Relaxed surfaces of HOCd4S3Br (P21/m)

Miller indices refer to the conventional cell with roughly a = 4.2 Å, b = 4.1 Å, c = 25.8 Å, beta = 93.5°. A slab's termination, or an adsorbate's site, needn't be the most stable one. Unless it was free, the lattice is the bulk crystal's, which may come from another functional.

A (001) slab (2 Br, 8 Cd, 2 H, 2 O and 6 S atoms), relaxed in r2SCAN+rVV10:
20
Lattice="4.0786 0 0 0 4.1453 0 0 0 37.9187" pbc="T T F"
Br 3.059 3.865 7.015
Cd 3.059 1.792 8.622
S 1.02 1.793 10.109
Cd 1.02 3.866 11.566
S 3.059 3.858 13.06
Cd 3.059 1.78 14.516
S 1.02 1.844 16.01
Cd 1.02 3.966 17.482
H 3.059 2.377 18.237
O 3.059 3.338 18.338
O 1.02 0.808 19.58
H 1.02 1.768 19.682
Cd 3.059 0.179 20.437
S 3.059 2.301 21.909
Cd 1.02 2.365 23.403
S 1.02 0.287 24.859
Cd 3.059 0.279 26.352
S 3.059 2.352 27.81
Cd 1.02 2.353 29.296
Br 1.02 0.281 30.903

A (001) slab (4 Br, 16 Cd, 4 H, 4 O and 12 S atoms), relaxed in r2SCAN+rVV10 with the first 24 atoms held:
40
Lattice="4.0786 0 0 0 4.1453 0 0 0 63.8909" pbc="T T F"
H 3.059 2.407 18.215
O 3.059 3.361 18.319
O 1.02 0.784 19.6
H 1.02 1.738 19.704
Cd 3.059 0.162 20.435
S 3.059 2.286 21.884
Cd 1.02 2.346 23.355
S 1.02 0.268 24.785
Cd 3.059 0.262 26.254
S 3.059 2.335 27.687
Cd 1.02 2.336 29.153
Br 1.02 0.263 30.729
Br 3.059 2.335 33.162
Cd 3.059 0.262 34.738
S 1.02 0.263 36.204
Cd 1.02 2.336 37.637
S 3.059 2.33 39.106
Cd 3.059 0.253 40.536
S 1.02 0.312 42.007
Cd 1.02 2.437 43.456
H 3.059 0.86 44.187
O 3.059 1.814 44.291
O 1.02 3.382 45.572
H 1.02 0.191 45.676
Br 3.059 3.884 7.005
Cd 3.059 1.812 8.612
S 1.02 1.812 10.1
Cd 1.02 3.885 11.559
S 3.059 3.877 13.054
Cd 3.059 1.799 14.511
S 1.02 1.864 16.005
Cd 1.02 3.989 17.476
Cd 3.059 2.755 46.415
S 3.059 0.734 47.886
Cd 1.02 0.8 49.38
S 1.02 2.867 50.837
Cd 3.059 2.858 52.332
S 3.059 0.786 53.791
Cd 1.02 0.787 55.279
Br 1.02 2.859 56.886
